Relaxed structures: Fm-3m CaF2(111) on P4bm Ba2TiSi2O8(100)

7 cells of CaF2(111) on 2 of Ba2TiSi2O8(100), with [12-3] along [01-1]; the film is strained by +1.6% and −2.9% in the plane and +0.9% along its normal. The learned potential PET-MAD placed the film on the substrate, for up to three pairs of terminations. DFT then relaxed up to 6 Å on each side of the interface, with the rest of the substrate held and the rest of the film rigid, and the same atoms of each slab alone.

The interface (20 Ba, 42 Ca, 84 F, 80 O, 20 Si and 10 Ti atoms), relaxed in r2SCAN+rVV10:
256
Lattice="5.1564 8.5344 0 -5.1564 8.5344 0 0 0 53.76" pbc="T T F"
O -2.171 4.751 6.507
O -2.171 13.286 6.507
Ba -0.143 3.492 7.247
Ba -0.143 12.027 7.247
Si -2.708 5.61 7.734
Si 2.449 5.61 7.734
O 0.863 5.601 7.932
O 0.863 14.136 7.932
O -2.136 7.144 8.014
O 3.02 7.144 8.014
O -2.067 4.696 9.077
Ti -2.567 8.612 9.09
Ti 2.59 8.612 9.09
O -1.999 10.504 9.087
O 3.157 10.504 9.087
O -2.067 13.23 9.077
O -4.221 8.645 9.372
O 0.936 8.645 9.372
O 0.938 3.299 9.852
O 0.938 11.833 9.852
Si -2.622 11.861 9.851
Si 2.534 11.861 9.851
Ba 0.015 5.88 10.339
Ba 0.015 14.414 10.339
O -1.871 7.959 10.705
O 3.285 7.959 10.705
O -1.98 3.444 11.353
O -1.98 11.978 11.353
Ba 0.011 1.587 11.655
Ba 0.011 10.121 11.655
Si -2.535 7.442 12.113
Si 2.621 7.442 12.113
O -4.113 7.458 12.166
O 1.043 7.458 12.166
O -1.83 6.033 12.498
O 3.326 6.033 12.498
Ti -2.392 4.267 13.157
O 1.063 4.267 13.157
O -1.905 8.534 13.157
O 3.251 8.534 13.157
Ti -2.392 12.802 13.157
O 1.063 12.802 13.157
O -1.83 11.036 13.817
O 3.326 11.036 13.817
O -4.104 9.608 14.231
O 1.052 9.608 14.231
Si -2.512 9.627 14.25
Si 2.644 9.627 14.25
Ba -0.012 7.056 14.636
Ba -0.012 15.591 14.636
O -1.83 4.926 14.924
O -1.83 13.461 14.924
O -1.83 9.194 15.659
O 3.326 9.194 15.659
Ba -0.012 2.789 15.947
Ba -0.012 11.323 15.947
Si -2.512 5.36 16.332
Si 2.644 5.36 16.332
O 1.052 5.341 16.351
O 1.052 13.875 16.351
O -1.83 6.768 16.765
O 3.326 6.768 16.765
O -1.905 4.267 17.425
O -4.093 8.534 17.425
Ti -2.392 8.534 17.425
O 1.063 8.534 17.425
Ti 2.764 8.534 17.425
O -1.905 12.802 17.425
O -1.83 10.3 18.084
O 3.326 10.3 18.084
O 1.052 3.194 18.498
Si -2.512 11.709 18.518
O 1.052 11.728 18.498
Si 2.644 11.709 18.518
Ba -0.012 5.745 18.903
Ba -0.012 14.28 18.903
O -1.83 7.875 19.191
O 3.326 7.875 19.191
O -1.83 3.608 19.926
O -1.83 12.142 19.926
Ba -0.012 1.478 20.214
Ba -0.012 10.012 20.214
Si -2.512 7.441 20.599
Si 2.644 7.441 20.599
O -4.104 7.461 20.618
O 1.052 7.461 20.618
O -1.83 6.033 21.033
O 3.326 6.033 21.033
Ti -2.392 4.267 21.692
O 1.063 4.267 21.692
O -1.905 8.534 21.692
O 3.251 8.534 21.692
Ti -2.392 12.802 21.692
O 1.063 12.802 21.692
O -1.83 11.036 22.351
O 3.326 11.036 22.351
O -4.127 9.625 22.708
Si -2.545 9.629 22.729
O 1.039 9.603 22.691
Si 2.621 9.631 22.742
Ba 0.027 6.932 23.167
Ba -0.005 15.492 23.171
O -1.963 5.105 23.465
O -1.951 13.565 23.53
O -1.879 9.098 24.131
O 3.267 9.103 24.162
Ba -0.024 11.241 24.457
Ba 0.05 2.531 24.717
Si -2.617 5.208 24.95
O 0.946 13.79 24.95
O 0.944 5.176 24.994
Si 2.542 5.184 25.021
O -4.225 8.425 25.48
O 0.93 8.394 25.495
O -2.059 3.848 25.733
O -1.991 6.552 25.723
O 3.141 6.573 25.734
Ti -2.555 8.432 25.736
Ti 2.579 8.454 25.784
O -2.034 12.424 25.893
O -2.116 9.885 26.777
O 3.01 9.969 26.839
O 0.821 11.506 26.814
Si 2.39 11.498 27.042
O 0.996 3.029 27.197
Si -2.569 11.424 27.211
Ba -0.177 5.294 27.491
Ba -0.079 13.77 27.551
O -2.278 3.864 28.273
O -1.738 11.997 28.439
F 3.154 5.969 29.433
F 0.214 7.265 29.51
F -3.504 6.384 29.621
F 4.06 8.841 29.837
F -0.135 4.07 29.881
F -2.683 9.824 29.907
F 1.035 11.152 29.976
Ca 0.389 1.941 30.53
Ca -1.143 11.427 30.518
Ca 2.536 12.806 30.48
Ca -1.931 7.886 30.649
Ca 1.89 9.228 30.607
Ca 1.203 5.613 30.756
Ca -0.453 15.422 30.767
F 0.162 13.299 31.275
F 1.98 3.58 31.406
F -1.167 5.915 31.427
F -0.341 9.36 31.364
F 3.363 10.854 31.381
F -4.075 8.347 31.495
F 2.528 7.261 31.564
F 0.352 1.935 32.922
F -1.115 11.577 32.949
F 2.45 12.872 32.916
F 1.046 5.566 33.023
F -1.91 7.982 33
F 1.798 9.276 32.979
F -0.444 15.315 33.05
Ca 3.273 10.868 33.744
Ca 0.302 13.244 33.735
Ca 1.823 3.508 33.761
Ca -1.19 5.94 33.771
Ca 2.52 7.21 33.846
Ca -4.097 8.415 33.798
Ca -0.4 9.594 33.764
F -0.417 3.919 34.559
F -3.366 6.344 34.569
F 0.325 7.574 34.576
F 4.016 8.836 34.571
F -2.613 10.017 34.58
F 1.069 11.24 34.584
F -1.882 13.656 34.562
F 1.756 3.544 36.13
F -1.19 5.982 36.13
F 2.493 7.202 36.13
F -4.137 8.421 36.13
F -0.454 9.64 36.13
F 3.229 10.859 36.13
F 0.283 13.297 36.13
Ca -0.441 3.941 36.93
Ca -3.387 6.379 36.93
Ca 0.296 7.598 36.93
Ca 3.979 8.818 36.93
Ca -2.651 10.037 36.93
Ca 1.032 11.256 36.93
Ca -1.914 13.694 36.93
F 0.309 1.899 37.729
F 1.045 5.556 37.729
F -1.901 7.995 37.729
F 1.782 9.214 37.729
F -1.165 11.652 37.729
F 2.518 12.871 37.729
F -0.428 15.31 37.729
F -0.454 3.95 39.291
F -3.4 6.389 39.291
F 0.283 7.608 39.291
F 3.966 8.827 39.291
F -2.664 10.046 39.291
F 1.019 11.265 39.291
F -1.927 13.704 39.291
Ca 0.296 1.909 40.091
Ca 1.032 5.567 40.091
Ca -1.914 8.005 40.091
Ca 1.769 9.224 40.091
Ca -1.178 11.662 40.091
Ca 2.506 12.882 40.091
Ca -0.441 15.32 40.091
F 1.782 3.524 40.89
F -1.165 5.963 40.89
F 2.519 7.182 40.89
F -4.111 8.401 40.89
F -0.428 9.62 40.89
F 3.255 10.839 40.89
F 0.309 13.278 40.89
F 0.267 1.93 42.454
F 1.004 5.588 42.454
F -1.943 8.026 42.454
F 1.741 9.245 42.454
F -1.206 11.684 42.454
F 2.477 12.903 42.454
F -0.469 15.341 42.454
Ca 1.746 3.55 43.258
Ca -1.2 5.988 43.258
Ca 2.483 7.207 43.258
Ca -4.147 8.427 43.258
Ca -0.464 9.646 43.258
Ca 3.219 10.865 43.258
Ca 0.273 13.303 43.258
F -0.451 3.948 44.055
F -3.398 6.386 44.055
F 0.285 7.606 44.055
F 3.969 8.825 44.055
F -2.661 10.044 44.055
F 1.022 11.263 44.055
F -1.924 13.701 44.055
F 1.717 3.575 45.595
F -1.23 6.013 45.595
F 2.453 7.232 45.595
F -4.177 8.451 45.595
F -0.493 9.671 45.595
F 3.19 10.89 45.595
F 0.243 13.328 45.595
Ca -0.483 3.973 46.399
Ca -3.43 6.411 46.399
Ca 0.253 7.63 46.399
Ca 3.936 8.849 46.399
Ca -2.693 10.069 46.399
Ca 0.99 11.288 46.399
Ca -1.957 13.726 46.399
F 0.249 1.942 47.225
F 0.986 5.599 47.225
F -1.961 8.037 47.225
F 1.723 9.257 47.225
F -1.224 11.695 47.225
F 2.459 12.914 47.225
F -0.487 15.353 47.225

The strained slab of Fm-3m CaF2(111) alone (42 Ca and 84 F atoms), relaxed in r2SCAN+rVV10:
126
Lattice="5.1564 8.5344 0 -5.1564 8.5344 0 0 0 30.72" pbc="T T F"
F -0.384 3.904 6.67
F -3.33 6.342 6.67
F 0.353 7.561 6.671
F 4.036 8.781 6.671
F -2.595 10 6.671
F 1.09 11.219 6.67
F -1.857 13.657 6.67
Ca 0.346 1.872 7.483
Ca -2.601 4.311 7.483
Ca 1.082 5.53 7.483
Ca -1.865 7.968 7.483
Ca 1.818 9.188 7.483
Ca -1.128 11.626 7.483
Ca -0.391 15.284 7.484
F 1.831 3.49 8.284
F -1.116 5.929 8.284
F 2.568 7.148 8.284
F -4.062 8.367 8.284
F -0.38 9.586 8.284
F 3.304 10.805 8.284
F 0.357 13.244 8.284
F 0.314 1.895 9.822
F 1.051 5.553 9.822
F -1.896 7.992 9.823
F 1.787 9.21 9.822
F -1.159 11.649 9.822
F 2.524 12.868 9.823
F -0.423 15.306 9.823
Ca 1.794 3.515 10.625
Ca -1.153 5.953 10.625
Ca 2.531 7.172 10.625
Ca -4.099 8.391 10.625
Ca -0.416 9.611 10.625
Ca 3.268 10.83 10.625
Ca 0.321 13.268 10.625
F -0.407 3.915 11.42
F -3.354 6.353 11.42
F 0.329 7.573 11.42
F 4.012 8.792 11.42
F -2.617 10.011 11.42
F 1.066 11.23 11.42
F -1.881 13.668 11.42
F 1.757 3.541 12.98
F -1.19 5.979 12.98
F 2.494 7.199 12.98
F -4.136 8.418 12.98
F -0.453 9.637 12.98
F 3.23 10.856 12.98
F 0.284 13.295 12.98
Ca -0.44 3.938 13.78
Ca -3.387 6.377 13.78
Ca 0.297 7.596 13.78
Ca 3.98 8.815 13.78
Ca -2.65 10.034 13.78
Ca 1.033 11.253 13.78
Ca -1.913 13.692 13.78
F 0.309 1.896 14.579
F 1.046 5.553 14.579
F -1.901 7.992 14.579
F 1.783 9.211 14.579
F -1.164 11.649 14.579
F 2.519 12.869 14.579
F -0.427 15.307 14.579
F -0.453 3.947 16.141
F -3.4 6.386 16.141
F 0.284 7.605 16.141
F 3.967 8.824 16.141
F -2.663 10.043 16.141
F 1.02 11.263 16.141
F -1.926 13.701 16.141
Ca 0.297 1.906 16.941
Ca 1.033 5.564 16.941
Ca -1.913 8.002 16.941
Ca 1.77 9.221 16.941
Ca -1.177 11.66 16.941
Ca 2.507 12.879 16.941
Ca -0.44 15.317 16.941
F 1.783 3.521 17.74
F -1.164 5.96 17.74
F 2.519 7.179 17.74
F -4.11 8.398 17.74
F -0.427 9.617 17.74
F 3.256 10.837 17.74
F 0.309 13.275 17.74
F 0.268 1.927 19.304
F 1.005 5.585 19.304
F -1.942 8.024 19.304
F 1.741 9.243 19.304
F -1.205 11.681 19.304
F 2.478 12.9 19.304
F -0.469 15.339 19.304
Ca 1.747 3.547 20.108
Ca -1.199 5.986 20.108
Ca 2.484 7.205 20.108
Ca -4.146 8.424 20.108
Ca -0.463 9.643 20.108
Ca 3.22 10.862 20.108
Ca 0.274 13.301 20.108
F -0.45 3.945 20.905
F -3.397 6.383 20.905
F 0.286 7.603 20.905
F 3.97 8.822 20.905
F -2.66 10.041 20.905
F 1.023 11.26 20.905
F -1.923 13.699 20.905
F 1.717 3.572 22.445
F -1.229 6.01 22.445
F 2.454 7.229 22.445
F -4.176 8.449 22.445
F -0.493 9.668 22.445
F 3.191 10.887 22.445
F 0.244 13.325 22.445
Ca -0.483 3.97 23.249
Ca -3.429 6.408 23.249
Ca 0.254 7.627 23.249
Ca 3.937 8.847 23.249
Ca -2.693 10.066 23.249
Ca 0.991 11.285 23.249
Ca -1.956 13.723 23.249
F 0.25 1.939 24.076
F 0.987 5.596 24.076
F -1.96 8.035 24.076
F 1.723 9.254 24.076
F -1.223 11.692 24.076
F 2.46 12.912 24.076
F -0.487 15.35 24.076
